Relaxed structures from a DFT study of one Ir atom on free-standing monolayer 1H-WSe2 with two Se vacancies, one in each face and as close as they can be

They can include metastable forms and reference structures, such as a clean host or a free molecule. Learned potentials proposed many of the starting structures, and made any amorphous part.

A slab (IrSe52W27, net moment 3 μB), relaxed in r2SCAN+rVV10:
80
Lattice="14.8463 8.5715 0 -14.8463 8.5715 0 0 0 17" pbc="T T F"
Se -4.932 2.87 6.733
Se 4.93 2.87 6.733
Se -6.605 5.738 6.728
Se -3.288 5.712 6.73
Se -0.001 5.702 6.741
Se 3.285 5.711 6.729
Se 6.602 5.738 6.728
Se -9.93 5.756 6.741
Se 9.928 5.757 6.742
Se -8.278 8.597 6.73
Se -4.95 8.595 6.727
Se -1.649 8.591 6.728
Se 1.647 8.591 6.728
Se 4.948 8.595 6.727
Se 8.276 8.597 6.73
Se -6.596 11.456 6.728
Se -3.284 11.477 6.729
Se -0.001 11.473 6.732
Se 3.282 11.477 6.729
Se 6.594 11.456 6.728
Se -1.6 2.783 6.759
Se 1.596 2.782 6.759
Se -11.659 8.6 6.758
Se 11.657 8.6 6.759
Se -1.591 14.404 6.758
Se 1.589 14.403 6.758
W -6.597 3.831 8.391
W -3.281 3.807 8.4
W -0.002 3.798 8.428
W 3.278 3.806 8.399
W 6.594 3.831 8.391
W -11.58 6.708 8.427
W -8.26 6.694 8.395
W -4.944 6.682 8.389
W -1.649 6.68 8.395
W 1.646 6.68 8.395
W 4.941 6.681 8.389
W 8.257 6.694 8.395
W 11.577 6.709 8.428
W -9.932 9.543 8.399
W -6.61 9.547 8.389
W 6.608 9.546 8.389
W 9.929 9.544 8.4
W -3.296 9.558 8.389
W -0.001 9.552 8.391
W 3.294 9.557 8.389
W -4.942 12.413 8.395
W -1.637 12.436 8.399
W 1.635 12.436 8.399
W 4.939 12.412 8.395
W -1.527 0.905 8.464
W 1.525 0.903 8.463
W 0 15.404 8.463
Se -4.95 8.596 10.048
Se 4.947 8.595 10.048
Se -1.63 2.825 10.088
Se 1.627 2.823 10.087
Se -4.945 2.878 10.057
Se 4.942 2.877 10.057
Se -9.902 5.74 10.068
Se -6.599 5.739 10.054
Se -3.296 5.724 10.058
Se -0.001 5.736 10.068
Se 3.293 5.723 10.058
Se 6.597 5.738 10.054
Se 9.899 5.74 10.068
Se -11.609 8.605 10.088
Se -8.264 8.598 10.058
Se -1.651 8.596 10.053
Se 1.649 8.595 10.053
Se 8.262 8.598 10.058
Se 11.606 8.606 10.088
Se -6.599 11.452 10.054
Se -3.289 11.465 10.057
Se -0.001 11.459 10.057
Se 3.287 11.464 10.058
Se 6.596 11.452 10.054
Se -1.611 14.357 10.087
Se 1.609 14.356 10.088
Ir -0.002 0.025 10.273

A slab (IrSe52W27, net moment 3 μB), relaxed in r2SCAN+rVV10:
80
Lattice="14.8463 8.5715 0 -14.8463 8.5715 0 0 0 17" pbc="T T F"
Se -4.961 2.864 6.836
Se -1.656 2.878 6.778
Se 1.655 2.879 6.779
Se 4.959 2.864 6.836
Se -6.614 5.719 6.796
Se -3.313 5.736 6.791
Se 3.31 5.737 6.791
Se 6.611 5.719 6.796
Se -11.527 8.565 6.777
Se -8.224 8.571 6.791
Se -4.95 8.571 6.803
Se -1.647 8.556 6.797
Se 1.645 8.557 6.797
Se 4.947 8.572 6.803
Se 8.222 8.571 6.791
Se 11.525 8.566 6.778
Se -6.589 11.439 6.796
Se -3.313 11.406 6.791
Se -0.002 11.415 6.836
Se 3.311 11.407 6.791
Se 6.586 11.439 6.796
Se -1.666 14.27 6.778
Se 1.664 14.27 6.778
Se -9.935 5.735 6.857
Se -0.001 5.672 6.858
Se 9.933 5.735 6.857
W -1.968 1.136 8.52
W 1.967 1.136 8.519
W -0.001 3.732 8.513
W -6.625 3.824 8.469
W 6.623 3.824 8.469
W -3.3 3.868 8.481
W 3.297 3.869 8.482
W -11.616 6.706 8.512
W -8.234 6.686 8.475
W -4.962 6.667 8.467
W -1.675 6.67 8.476
W 1.673 6.67 8.476
W 4.959 6.668 8.467
W 8.232 6.686 8.475
W 11.613 6.705 8.512
W -9.848 9.494 8.481
W -6.593 9.534 8.467
W -3.295 9.513 8.467
W -0.001 9.494 8.47
W 3.293 9.513 8.467
W 6.591 9.534 8.466
W 9.845 9.494 8.481
W -4.941 12.358 8.475
W -1.703 12.352 8.482
W 1.7 12.352 8.481
W 4.938 12.358 8.475
W -0.001 14.871 8.519
Ir 0 0 9.11
Se -4.976 2.872 10.12
Se 4.973 2.872 10.12
Se -9.908 5.719 10.12
Se -6.608 5.718 10.142
Se -0.001 5.704 10.121
Se 6.605 5.718 10.142
Se 9.905 5.72 10.12
Se -4.95 8.571 10.129
Se -1.65 8.563 10.143
Se 1.648 8.563 10.143
Se 4.948 8.572 10.129
Se -6.593 11.433 10.143
Se -0.001 11.399 10.12
Se 6.59 11.434 10.142
Se -1.694 2.912 10.223
Se 1.692 2.912 10.222
Se -3.323 5.748 10.155
Se 3.32 5.748 10.155
Se -11.479 8.581 10.222
Se -8.209 8.573 10.154
Se 8.206 8.574 10.154
Se 11.476 8.581 10.222
Se -3.319 11.393 10.155
Se 3.317 11.393 10.154
Se -1.677 14.221 10.222
Se 1.674 14.221 10.222
